Relaxed structures: amorphous SiO2/HfO2 with an oxide layer of 75% U and 25% Sr

Each slab has the added oxide between SiO2 below and HfO2 above. Learned potentials melted, quenched and relaxed it. DFT then relaxed only its middle, for up to 12 steps.

A slab (Hf24O116Si24Sr2U6), relaxed in r2SCAN:
172
Lattice="10.5 0 0 0 10.5 0 0 0 30" pbc="T T F"
O 4.412 6.795 5.204
O 7.144 5.593 5.305
O 6.762 8.245 5.343
O 9.366 8.758 5.352
O 7.743 0.365 5.537
O 1.712 7.989 5.534
O 1.966 5.513 5.739
Si 6.051 6.814 5.718
O 9.973 4.476 5.786
Si 2.872 6.86 5.924
Si 7.913 9.271 5.932
O 7.751 3.126 6.082
Si 8.308 4.665 6.108
O 5.55 1.588 6.213
Si 0.274 8.526 6.171
Si 7.18 1.645 6.412
Si 0.908 4.649 6.645
O 0.64 10.018 6.663
O 3.124 0.401 6.764
O 1.903 3.441 7.168
Si 4.538 0.977 7.331
O 5.881 6.712 7.33
O 10.245 7.582 7.371
O 8.402 5.485 7.505
O 3.268 7.054 7.502
Si 1.796 0.036 7.634
O 7.734 9.245 7.581
O 4.245 4.676 7.706
O 7.498 1.3 7.99
O 0.429 5.288 8.078
Si 4.544 6.226 8.088
Si 3.195 3.532 8.18
Si 9.655 6.299 8.156
O 5.365 10.351 8.181
O 4.045 2.17 8.289
O 1.057 1.199 8.528
Si 6.973 10.341 8.539
O 2.264 9.379 8.679
O 9.134 6.659 9.617
O 2.789 3.858 9.69
O 4.861 6.308 9.655
O 9.301 1.856 9.813
Si 0.27 1.386 9.954
O 7.243 10.161 10.097
Sr 7.34 2.807 10.247
Si 1.805 9.44 10.273
O 0.536 10.402 10.572
O 1.305 8 10.792
O 1.005 2.476 10.99
O 5.499 8.416 11.044
Si 2.455 3.179 11.117
Si 8.704 6.054 11.083
Si 5.506 6.806 11.062
O 3.063 9.997 11.134
O 8.883 4.463 11.184
O 7.061 6.331 11.235
Si 6.45 9.661 11.461
O 3.552 2.072 11.556
O 5.465 0.416 11.772
Si 3.87 0.559 12.043
O 9.743 6.854 12.062
O 2.523 4.387 12.15
O 4.456 6.262 12.18
Si 0.652 7.641 12.25
O 8.096 1.933 12.367
O 7.41 9.227 12.652
Si 3.061 5.718 12.867
O 1.84 6.775 12.935
U 9.432 2.98 13.028
O 0.444 8.968 13.166
O 0.162 1.184 13.544
O 7.517 4.462 13.501
O 3.566 0.305 13.602
O 0.122 4.109 13.719
Si 0.289 10.222 14.194
O 3.426 5.375 14.397
O 8.72 7.445 14.49
U 7.676 8.832 14.795
O 8.547 2.713 15.088
O 6.418 10.078 15.129
Si 3.217 10.314 15.105
O 9.477 10.053 15.162
O 1.591 10.273 15.224
O 5.422 3.004 15.308
U 7.072 4.229 15.323
O 3.916 8.88 15.517
O 5.735 6.127 15.569
O 8.788 5.287 16.004
U 3.861 6.399 16.135
O 3.869 0.76 16.285
O 1.938 6.693 16.348
Sr 9.982 1.704 16.742
O 0.672 4.121 16.994
U 10.429 5.906 17.027
O 6.9 8.25 16.971
Hf 4.981 2.493 17.195
Hf 5.034 9.58 17.229
O 6.731 3.85 17.279
O 9.641 7.601 17.326
O 3.652 4.361 17.366
O 6.188 0.789 17.495
O 4.449 7.46 17.654
O 3.698 9.863 18.706
O 3.475 2.202 18.759
Hf 2.206 4.009 18.791
O 8.937 5.614 18.758
U 7.647 7.729 18.782
O 8.593 9.594 18.821
O 0.935 2.308 18.933
O 8.591 2.374 18.853
O 1.111 5.781 18.91
O 0.779 9.835 18.867
O 6.37 5.978 19.074
O 6.124 9.345 19.121
O 6.003 2.563 19.168
Hf 7.296 0.734 19.344
Hf 2.191 0.621 19.375
Hf 7.433 4.158 19.355
O 3.654 4.354 20.242
O 8.806 7.61 20.38
Hf 10.135 9.451 20.419
Hf 10.014 2.409 20.509
Hf 10.286 5.87 20.502
O 3.661 7.606 20.522
Hf 4.635 2.47 20.611
Hf 4.881 6.076 20.58
Hf 4.653 9.308 20.572
O 8.883 0.678 20.72
O 8.894 4.136 20.763
O 3.563 0.676 20.897
O 0.939 4.131 20.903
O 0.905 0.685 21.017
O 6.108 0.747 20.968
O 6.136 4.21 21.022
O 0.694 7.681 20.996
O 6.16 7.704 21.02
O 10.234 2.438 22.631
O 10.232 5.937 22.631
O 10.232 9.438 22.631
O 4.98 2.44 22.655
O 4.979 5.939 22.654
O 4.979 9.438 22.655
O 2.262 2.431 22.84
O 7.507 2.441 22.838
O 2.261 5.933 22.837
O 7.506 5.938 22.839
O 2.262 9.434 22.84
O 7.504 9.439 22.841
Hf 1.147 0.683 23.119
Hf 6.392 0.69 23.136
Hf 1.147 4.183 23.116
Hf 6.392 4.189 23.137
Hf 1.146 7.684 23.116
Hf 6.392 7.687 23.136
Hf 3.727 2.432 24.238
Hf 8.984 2.438 24.218
Hf 3.726 5.933 24.236
Hf 8.984 5.937 24.218
Hf 3.727 9.432 24.238
Hf 8.983 9.437 24.218
O 5.022 0.686 24.61
O 10.275 0.687 24.586
O 5.022 4.186 24.612
O 10.277 4.184 24.587
O 5.022 7.684 24.611
O 10.276 7.688 24.585
O 2.579 0.682 24.659
O 7.836 0.691 24.653
O 2.579 4.183 24.654
O 7.838 4.19 24.654
O 2.579 7.682 24.654
O 7.837 7.687 24.653

A slab (Hf24O116Si24Sr2U6), relaxed in r2SCAN:
172
Lattice="10.5 0 0 0 10.5 0 0 0 30" pbc="T T F"
O 4.008 6.889 5.21
O 0.987 2.714 5.348
O 1.86 5.415 5.336
O 1.375 8.033 5.393
O 0.278 0.039 5.54
O 5.607 4.732 5.58
O 6.736 7.254 5.594
O 9.162 8.438 5.748
Si 2.464 6.873 5.806
O 5.872 1.86 5.931
Si 5.41 6.345 5.904
Si 0.933 4.253 5.969
Si 0.179 8.973 6.047
O 9.908 4.815 6.075
Si 1.073 1.298 6.199
O 6.916 9.828 6.193
O 2.594 0.757 6.42
Si 6.163 3.413 6.397
O 7.766 3.491 6.416
Si 7.649 8.38 6.385
Si 6.219 0.589 6.928
Si 8.824 4.387 7.215
O 2.664 7.051 7.426
O 1.383 4.031 7.499
O 5.21 6.527 7.502
O 4.829 0.07 7.624
O 0.377 8.959 7.645
O 0.527 1.597 7.729
Si 3.307 0.58 7.875
O 5.564 3.476 7.898
O 8.032 5.595 7.895
O 7.292 1.156 8.04
O 7.77 8.082 7.996
Si 3.836 6.4 8.353
O 3.392 2.081 8.498
Si 0.557 3.048 8.477
O 9.531 3.603 8.456
O 3.46 4.846 8.476
Si 4.21 3.451 8.761
O 2.446 10.055 8.838
Si 8.028 6.821 8.965
Si 1.079 9.243 9.068
Si 7.606 0.986 9.603
O 4.123 7.195 9.702
O 9.428 6.81 9.763
O 1.294 7.87 9.858
O 0.999 3.051 10.028
O 6.808 6.82 10.013
O 9 1.674 10.119
O 0.296 10.193 10.146
O 8.076 10.01 10.232
O 6.367 1.538 10.413
O 4.463 3.258 10.374
Si 0.266 6.929 10.694
Si 5.398 7.174 10.71
Si 9.436 0.243 10.823
O 1.091 5.534 10.853
Si 5.082 2.01 11.216
Si 0.667 4.034 11.321
O 4.178 0.632 11.38
O 5.421 8.646 11.395
O 9.595 4.281 11.732
O 5.122 5.882 11.655
O 10.389 7.571 12.124
Si 4.512 9.707 12.231
O 9.728 0.416 12.382
Sr 1.758 0.675 12.399
O 1.424 3.297 12.525
O 5.43 2.566 12.679
O 3.099 9.098 12.684
O 7.286 4.741 12.968
Si 8.886 4.395 13.186
U 5.318 4.758 13.363
O 3.454 4.681 13.567
O 5.188 10.125 13.633
O 9.109 3.043 13.989
O 5.091 6.954 13.963
O 9.36 5.7 14.093
Hf 10.492 7.511 14.114
O 3.328 1.947 14.216
Hf 9.306 1.04 14.334
O 1.879 7.248 14.339
O 7.391 0.998 14.537
O 0.82 1.577 14.568
Hf 5.503 1.388 14.664
U 2.023 3.214 14.757
U 3.786 8.038 14.818
O 10.043 9.389 14.755
O 5.461 3.62 15.112
O 0.79 4.475 15.332
O 2.878 9.29 15.856
O 3.775 5.846 16.085
O 10.186 7.062 16.227
O 4.936 0.705 16.331
O 7.451 6.238 16.301
O 9.44 1.065 16.445
O 5.127 8.226 16.403
U 9.185 5.27 16.493
O 8.199 3.45 16.721
O 2.767 3.394 16.917
O 8.175 8.903 16.86
U 10.004 9.358 17.074
U 4.581 4.565 17.184
Si 9.173 2.325 17.444
O 1.154 9.964 17.502
O 10.497 3.259 17.658
Hf 6.657 7.709 17.667
Hf 4.047 9.972 17.661
O 5.467 3.495 18.376
O 8.998 5.623 18.388
O 5.567 6.119 18.361
O 5.852 9.462 18.453
O 3.732 1.008 18.803
O 8.612 1.704 18.799
Hf 1.664 3.732 18.825
O 9.84 8.718 18.989
O 3.366 4.921 19.076
O 3.629 8.62 19.264
O 0.681 5.146 19.709
O 7.173 7.753 19.715
O 1.885 2.455 20.224
Hf 5.371 5.056 20.23
O 7.251 4.765 20.288
Hf 5.339 8.816 20.324
Hf 9.2 5.074 20.48
Sr 2.213 6.981 20.473
Hf 3.634 1.668 20.637
Hf 8.704 8.681 20.645
Hf 8.538 1.328 20.741
O 7.29 10.224 20.717
O 9.546 3.207 21.115
O 4.737 3.287 21.085
O 4.82 6.852 21.078
O 9.844 10.426 21.118
O 9.728 6.93 21.168
O 4.566 10.428 21.213
O 3.305 1.596 22.803
O 8.556 1.599 22.792
O 3.305 5.095 22.803
O 8.559 5.101 22.789
O 3.301 8.603 22.804
O 8.555 8.61 22.789
O 0.587 1.6 22.995
O 5.833 1.597 22.997
O 0.588 5.097 22.991
O 5.833 5.1 22.989
O 0.584 8.601 22.996
O 5.831 8.6 22.99
Hf 4.72 3.348 23.283
Hf 9.973 3.348 23.274
Hf 4.719 6.849 23.284
Hf 9.974 6.849 23.272
Hf 4.717 10.349 23.286
Hf 9.971 10.352 23.277
Hf 2.057 1.597 24.389
Hf 7.311 1.598 24.38
Hf 2.056 5.095 24.387
Hf 7.309 5.1 24.374
Hf 2.055 8.598 24.39
Hf 7.308 8.6 24.375
O 8.604 3.35 24.745
O 8.606 6.852 24.742
O 0.909 3.349 24.81
O 3.353 3.344 24.759
O 6.164 3.352 24.805
O 0.911 6.846 24.805
O 3.354 6.847 24.759
O 6.165 6.851 24.803
O 0.909 10.35 24.81
O 3.353 10.348 24.765
O 6.163 10.347 24.808
O 8.604 10.352 24.752

A slab (Hf24O116Si24Sr2U6), relaxed in r2SCAN:
172
Lattice="10.5 0 0 0 10.5 0 0 0 30" pbc="T T F"
O 7.545 0.778 5.077
O 10.329 0.141 5.193
O 1.851 8.677 5.305
O 4.796 1.503 5.421
O 2.401 5.958 5.523
O 2.276 0.732 5.571
O 6.737 3.185 5.589
Si 8.825 0.057 5.806
Si 6.364 1.635 5.834
O 4.416 7.71 5.806
O 8.548 8.969 5.801
Si 1.202 10.078 5.899
O 6.147 5.694 6.001
Si 2.773 7.508 5.958
O 2.776 3.269 6.081
Si 3.366 1.736 6.188
O 0.393 4.509 6.537
Si 2.027 4.667 6.491
Si 6.69 4.343 6.702
O 9.346 6.672 6.742
Si 5.548 6.995 6.763
Si 8.456 7.984 7.066
O 8.212 4.478 7.244
O 8.913 0.657 7.338
O 6.854 7.806 7.275
O 6.475 1.238 7.417
Si 9.656 5.201 7.353
O 0.888 9.844 7.489
O 2.497 7.604 7.558
O 3.584 1.217 7.704
O 5.593 3.934 7.844
O 2.55 5.073 7.979
O 4.798 6.534 8.123
Si 7.773 1.135 8.4
O 9.142 8.653 8.371
Si 3.217 6.475 8.469
Si 0.05 9.358 8.791
O 10.115 5.268 8.9
O 8.246 2.538 9.075
Si 3.936 1.047 9.251
Si 5.292 3.681 9.421
O 5.141 2.074 9.642
O 7.433 0.206 9.68
O 0.818 8.237 9.695
O 10.292 0.073 9.849
O 4.405 10.084 9.815
O 3.071 6.814 9.999
O 2.575 1.415 10.054
O 3.926 4.239 10.06
O 6.598 4.306 10.171
Si 7.847 3.31 10.457
Si 10.376 5.017 10.466
O 1.357 4.446 10.764
O 9.155 4.081 11.02
Si 0.573 7.802 11.25
Si 7.337 0.622 11.267
Si 2.885 4.261 11.324
O 10.24 6.406 11.296
Si 4.617 9.797 11.427
Si 10.217 0.01 11.491
O 7.209 2.232 11.479
Si 3.315 7.068 11.568
Si 2.445 1.359 11.68
O 4.47 8.2 11.773
O 6.106 10.273 11.871
O 8.751 0.401 12.006
O 10.254 8.966 11.97
O 0.929 0.926 12.06
O 1.947 7.726 12.077
O 3.498 0.215 12.186
O 2.867 2.866 12.163
O 3.425 5.557 12.182
O 10.194 3.274 13.672
O 0.873 6.096 14.267
U 9.754 4.882 14.37
O 5.249 1.397 14.805
O 10.292 9.542 14.907
O 8.743 6.574 15.039
O 7.495 10.268 15.173
O 7.979 4.204 15.519
U 8.798 8.851 15.701
O 3.582 5.452 15.794
U 6.544 1.658 15.999
O 0.368 4.539 16.119
Hf 1.751 6.09 16.163
Hf 7.628 5.791 16.725
O 0.079 7.565 16.713
O 7.345 7.921 16.688
O 2.608 7.945 16.912
O 8.05 1.862 17.003
O 5.299 3.113 16.959
Hf 4.255 4.648 17.485
O 9.691 9.839 17.457
Sr 4.933 8.421 17.588
U 1.038 9.113 17.579
O 5.694 0.334 17.661
O 2.222 0.126 17.82
O 5.822 5.878 17.78
Sr 10.062 3.063 17.861
O 2.304 5.28 18.003
O 8.986 5.457 17.975
O 7.443 1.839 19.64
O 0.834 1.939 19.619
O 4.224 4.453 19.636
O 0.532 7.085 19.585
O 7.136 9.591 19.576
U 5.791 0.522 19.731
O 4.066 1.767 19.683
O 4.056 6.997 19.691
O 0.882 9.64 19.684
O 4.068 9.663 19.684
O 0.438 4.537 19.847
O 7.482 4.502 19.833
O 7.527 7.034 19.782
Hf 2.288 0.634 20.022
Hf 2.191 5.868 19.99
Hf 9.297 5.892 20.009
Hf 5.838 5.916 20.14
Hf 0.643 3.119 21.277
U 7.649 3.061 21.275
Hf 4.06 3.198 21.275
Hf 3.997 8.409 21.315
Hf 0.468 8.511 21.301
Hf 7.614 8.524 21.287
O 5.797 2.036 21.508
O 9.351 2.097 21.536
O 2.246 7.336 21.474
O 9.328 7.28 21.496
O 2.389 2.051 21.594
O 2.367 4.595 21.636
O 5.776 7.35 21.573
O 5.769 4.597 21.749
O 9.248 4.613 21.73
O 2.349 9.891 21.74
O 5.8 9.902 21.711
O 9.277 9.745 21.755
O 0.557 3.475 23.419
O 4.058 3.475 23.416
O 7.56 3.477 23.414
O 0.55 8.726 23.411
O 4.059 8.725 23.411
O 7.569 8.727 23.411
O 0.557 0.754 23.606
O 4.058 0.75 23.607
O 7.56 0.753 23.603
O 0.555 6.001 23.607
O 4.057 6 23.608
O 7.558 6.003 23.603
Hf 2.305 4.886 23.901
Hf 5.808 4.887 23.898
Hf 9.306 4.884 23.899
Hf 2.305 10.139 23.895
Hf 5.811 10.138 23.893
Hf 9.308 10.134 23.896
Hf 0.557 2.22 25.001
Hf 4.059 2.222 24.998
Hf 7.56 2.22 24.996
Hf 0.554 7.473 24.995
Hf 4.058 7.473 24.995
Hf 7.559 7.473 24.994
O 2.307 1.074 25.422
O 5.809 1.073 25.421
O 9.308 1.069 25.424
O 2.308 3.515 25.374
O 5.809 3.514 25.369
O 9.304 3.512 25.372
O 2.306 6.326 25.423
O 5.808 6.325 25.422
O 9.305 6.321 25.423
O 2.304 8.766 25.363
O 5.81 8.765 25.363
O 9.308 8.764 25.374

A slab (Hf24O116Si24Sr2U6), relaxed in r2SCAN:
172
Lattice="10.5 0 0 0 10.5 0 0 0 30" pbc="T T F"
O 6.318 6.711 5.136
O 3.939 5.173 5.159
O 8.316 8.392 5.314
O 1.421 1.264 5.39
O 9.181 1.003 5.456
O 1.202 4.577 5.454
O 3.978 0.631 5.59
O 5.67 9.144 5.622
O 0.269 9.429 5.59
O 8.992 4.563 5.652
O 10.44 6.802 5.662
O 6.534 1.057 5.814
Si 5.37 5.598 5.827
Si 6.825 8.054 5.897
Si 0.126 0.5 5.973
O 6.305 4.277 5.984
Si 2.709 4.539 6.046
Si 9.786 8.22 6.021
Si 10.389 5.257 6.135
Si 5.329 0.082 6.265
Si 2.78 1.459 6.259
O 3.137 3.019 6.343
Si 7.97 1.132 6.537
Si 7.769 4.099 6.642
O 8.038 2.604 7.172
O 4.993 6.322 7.228
O 2.613 5.385 7.431
O 7.034 8.044 7.526
O 0.086 0.824 7.585
O 9.595 8.329 7.636
O 8.042 10.459 7.649
O 2.591 0.856 7.76
O 10.423 5.112 7.769
O 5.168 0.045 7.888
O 7.86 4.992 7.992
Si 8.206 8.943 8.214
Si 3.793 6.082 8.271
Si 1.27 0.757 8.687
Si 9.235 4.966 8.861
O 3.159 7.473 8.916
O 4.403 2.396 9.038
Si 5.03 0.899 9.267
O 1.452 9.766 9.265
O 4.225 5.054 9.47
O 1.151 1.939 9.72
O 8.976 6.24 9.82
O 0.68 7.458 9.837
Si 2.03 8.325 9.764
O 8.557 8.792 9.79
O 9.573 3.8 9.914
O 6.472 1.16 9.987
Si 4.309 3.586 10.158
Si 9.627 7.616 10.297
O 4.132 0.098 10.353
O 5.678 3.442 11.038
O 2.959 3.295 11.063
Si 1.708 2.261 11.202
O 2.606 8.709 11.246
Si 6.634 2.122 11.308
Si 9.451 3.44 11.493
O 8.198 2.427 11.563
Si 3.246 10.165 11.649
O 2.135 0.857 11.888
O 9.709 7.818 11.892
O 0.387 2.796 11.987
O 9.203 4.649 12.521
O 6.085 1.387 12.627
O 6.615 9.142 12.991
O 3.932 9.974 13.072
O 9.127 10.28 13.211
U 8.73 8.497 13.583
O 8.222 6.58 13.926
Si 8.727 5.012 14.045
U 5.804 10.453 14.127
O 7.535 4.038 14.515
Sr 10.274 0.991 15.041
Sr 2.62 7.903 14.989
O 9.936 4.991 15.104
O 2.916 5.587 15.068
O 0.025 8.839 15.058
O 5.204 1.361 15.23
O 7.84 1.361 15.307
O 7.779 8.861 15.338
O 4.839 9.003 15.325
O 5.651 6.391 15.976
U 6.902 2.772 16.148
O 0.778 2.873 16.323
O 5.634 4.016 16.681
Hf 3.757 5.133 16.651
U 6.006 7.991 16.823
O 2.161 0.552 16.872
O 0.201 6.845 16.919
Hf 10.458 4.698 17.002
U 9.757 8.489 17.032
O 9.23 10.34 17.114
Si 1.949 2.136 17.158
O 3.267 3.092 17.203
O 8.686 3.595 17.226
O 3.635 7.097 17.354
O 8.045 7.133 17.386
O 6.433 9.758 17.38
O 1.932 5.137 17.934
O 6.864 1.892 18.136
O 0.872 9.114 18.474
Hf 7.848 0.192 18.807
O 1.517 2.075 18.759
O 9.641 5.147 18.965
O 6.072 7.802 18.986
Hf 2.466 10.458 18.959
O 4.252 5.045 19.13
O 8.857 8.711 19.144
Hf 2.921 6.702 19.234
O 3.924 1.439 19.339
O 6.988 5.055 19.264
O 3.559 8.761 19.334
O 9.065 1.528 19.396
Hf 8.251 3.333 19.372
Hf 2.987 3.389 19.409
Hf 7.834 6.815 19.526
O 1.181 7.12 20.279
O 6.488 10.331 20.271
O 1.808 4.499 20.5
U 0.069 8.843 20.64
O 6.589 3.071 20.663
Hf 5.176 8.572 20.724
O 1.446 10.292 20.665
Hf 5.299 1.462 20.806
Hf 5.569 4.984 20.76
Hf 0.041 5.186 20.802
O 9.247 3.698 21.134
O 3.992 6.808 21.064
O 6.561 6.819 21.125
O 9.274 6.91 21.133
O 4.119 3.321 21.18
O 9.287 10.12 21.224
O 4.177 10.286 21.345
O 5.225 1.585 22.891
O 10.474 1.585 22.889
O 5.225 5.09 22.891
O 10.475 5.094 22.887
O 5.225 8.591 22.891
O 10.476 8.592 22.888
O 2.697 1.595 23.085
O 7.947 1.596 23.085
O 2.698 5.094 23.086
O 7.946 5.095 23.083
O 2.697 8.594 23.084
O 7.949 8.593 23.084
Hf 3.812 3.345 23.378
Hf 9.06 3.346 23.374
Hf 3.812 6.846 23.375
Hf 9.063 6.844 23.372
Hf 3.813 10.344 23.374
Hf 9.063 10.345 23.372
Hf 1.227 1.591 24.474
Hf 6.477 1.592 24.475
Hf 1.226 5.093 24.473
Hf 6.477 5.093 24.476
Hf 1.227 8.593 24.473
Hf 6.479 8.592 24.475
O 5.184 3.343 24.849
O 10.434 3.345 24.843
O 5.184 6.847 24.847
O 10.433 6.846 24.845
O 5.185 10.345 24.847
O 10.434 10.344 24.845
O 2.375 3.343 24.901
O 7.625 3.345 24.901
O 2.375 6.843 24.899
O 7.626 6.842 24.899
O 2.374 10.344 24.898
O 7.625 10.343 24.898

A slab (Hf24O116Si24Sr2U6), relaxed in r2SCAN:
172
Lattice="10.5 0 0 0 10.5 0 0 0 30" pbc="T T F"
O 1.486 5.811 5.013
O 1.448 0.438 5.306
O 2.027 2.975 5.269
O 0.643 8.482 5.369
O 9.312 0.175 5.687
O 3.98 1.221 5.684
Si 1.259 4.335 5.726
O 6.756 0.891 5.849
O 10.128 4.132 5.765
Si 1.515 7.2 5.922
O 5.111 9.277 5.93
Si 0.287 9.986 5.928
Si 2.407 1.551 6.002
O 3.102 7.544 6.135
Si 5.26 0.381 6.255
Si 8.188 0.898 6.661
Si 4.492 8.036 6.813
O 7.865 5.227 6.942
O 8.543 2.497 6.988
Si 9.067 4.085 7.021
O 5.612 6.841 7.009
O 1.867 4.511 7.229
O 0.76 6.857 7.328
O 2.063 1.444 7.633
O 0.387 9.993 7.552
Si 6.961 6.324 7.808
O 5.217 0.581 7.855
O 8.077 10.421 8.007
Si 0.943 5.465 8.149
O 7.754 7.709 8.24
O 10.018 4.666 8.272
O 4.125 8.691 8.27
Si 0.948 0.635 8.553
Si 7.732 9.16 8.949
Si 4.861 9.972 8.963
O 6.415 5.379 9.058
O 0.323 2.053 9.249
O 1.452 4.935 9.613
O 6.247 9.347 9.56
O 1.545 10.245 9.766
O 4.25 0.487 10.088
Si 0.723 3.467 10.122
O 8.883 9.121 10.054
O 5.609 3.002 10.394
Si 6.136 4.579 10.472
O 9.893 4.007 10.849
Si 5.022 1.59 11.063
O 9.236 6.713 11.13
O 1.8 2.979 11.213
O 7.507 4.674 11.316
O 5.062 5.446 11.343
Si 1.619 9.777 11.317
Si 9.389 8.319 11.364
O 6.23 0.641 11.648
Si 9.026 5.142 11.582
O 0.421 8.733 11.596
O 2.948 8.916 11.709
O 3.934 1.96 12.212
O 1.602 0.576 12.283
Si 2.306 2.046 12.434
O 6.186 7.695 12.358
O 8.541 8.979 12.586
Si 5.325 6.346 12.673
O 9.402 5.091 13.133
U 6.629 9.651 13.092
O 3.844 6.88 13.197
Si 3.36 8.458 13.219
O 9.635 2.006 13.73
O 4.603 9.415 13.686
O 1.939 2.652 13.881
O 5.944 5.436 13.853
O 6.478 1.05 14.128
O 2.073 8.545 14.201
Si 9.804 5.481 14.632
O 0.765 6.277 14.597
Sr 2.885 4.735 14.917
O 7.268 9.402 14.96
U 0.083 2.018 15.26
O 8.574 6.3 15.284
O 10.162 4.125 15.443
Si 1.39 7.611 15.363
Hf 6.534 5.65 15.744
O 5.723 7.472 15.883
O 1.109 0.721 16.072
U 6.395 0.762 16.085
O 4.903 2.03 16.075
O 0.14 8.267 16.135
O 8.333 1.605 16.202
O 4.738 4.881 16.381
O 2.584 7.157 16.362
O 3.903 9.789 16.808
O 7.032 3.971 16.893
O 2.244 3.421 16.96
U 8.698 8.173 17.276
U 4.508 8.163 17.413
O 6.667 9.622 17.491
O 9.276 9.863 17.507
O 7.728 6.525 17.591
O 10.34 2.52 17.669
Hf 5.09 3.402 17.66
O 6.459 1.721 18.036
Hf 8.346 2.793 17.962
Sr 1.224 9.783 18.138
O 5.242 6.716 18.32
U 1.613 3.1 18.752
O 10.342 7.721 18.826
O 3.85 2.459 18.924
O 0.362 4.869 19.062
O 2.794 8.025 19.123
O 8.282 4.488 19.244
O 2.872 5.004 19.238
O 8.512 1.228 19.298
O 7.84 8.278 19.394
O 1.863 1.197 19.452
O 5.647 4.401 19.497
O 5.174 9.125 19.521
Hf 6.907 6.066 19.578
Hf 1.431 6.494 19.586
Hf 6.857 10.396 19.557
O 5.627 1.021 20.54
O 0.298 2.896 20.62
O 0.013 9.897 20.584
Hf 3.719 1.276 20.683
Hf 9.542 4.581 20.828
Hf 4.134 4.857 20.783
Hf 4.01 8.202 20.822
Hf 9.414 8.246 20.76
Hf 9.648 1.216 20.924
O 5.362 6.561 20.894
O 0.145 6.532 21.1
O 8.11 6.328 21.2
O 3.092 3.091 21.32
O 2.81 6.491 21.279
O 3.061 9.94 21.317
O 8.025 10.019 21.278
O 8.386 2.964 21.409
O 9.328 1.24 22.943
O 9.33 4.737 22.946
O 9.332 8.234 22.947
O 4.081 1.23 22.955
O 4.085 4.733 22.952
O 4.085 8.225 22.958
O 1.554 1.225 23.139
O 6.801 1.24 23.147
O 1.555 4.725 23.141
O 1.559 8.224 23.146
O 6.803 8.237 23.15
O 6.803 4.742 23.151
Hf 2.671 2.977 23.432
Hf 7.916 2.99 23.431
Hf 2.673 6.473 23.436
Hf 7.918 6.489 23.436
Hf 2.671 9.976 23.437
Hf 7.916 9.989 23.43
Hf 0.081 1.228 24.527
Hf 5.332 1.235 24.54
Hf 0.082 4.726 24.53
Hf 5.332 4.735 24.542
Hf 0.083 8.226 24.531
Hf 5.334 8.233 24.545
O 4.038 2.985 24.909
O 9.289 2.985 24.903
O 4.035 6.477 24.918
O 9.287 6.484 24.909
O 4.035 9.982 24.916
O 9.285 9.989 24.901
O 1.23 2.974 24.953
O 6.481 2.986 24.962
O 1.228 6.473 24.954
O 6.48 6.489 24.968
O 1.226 9.975 24.954
O 6.478 9.987 24.959
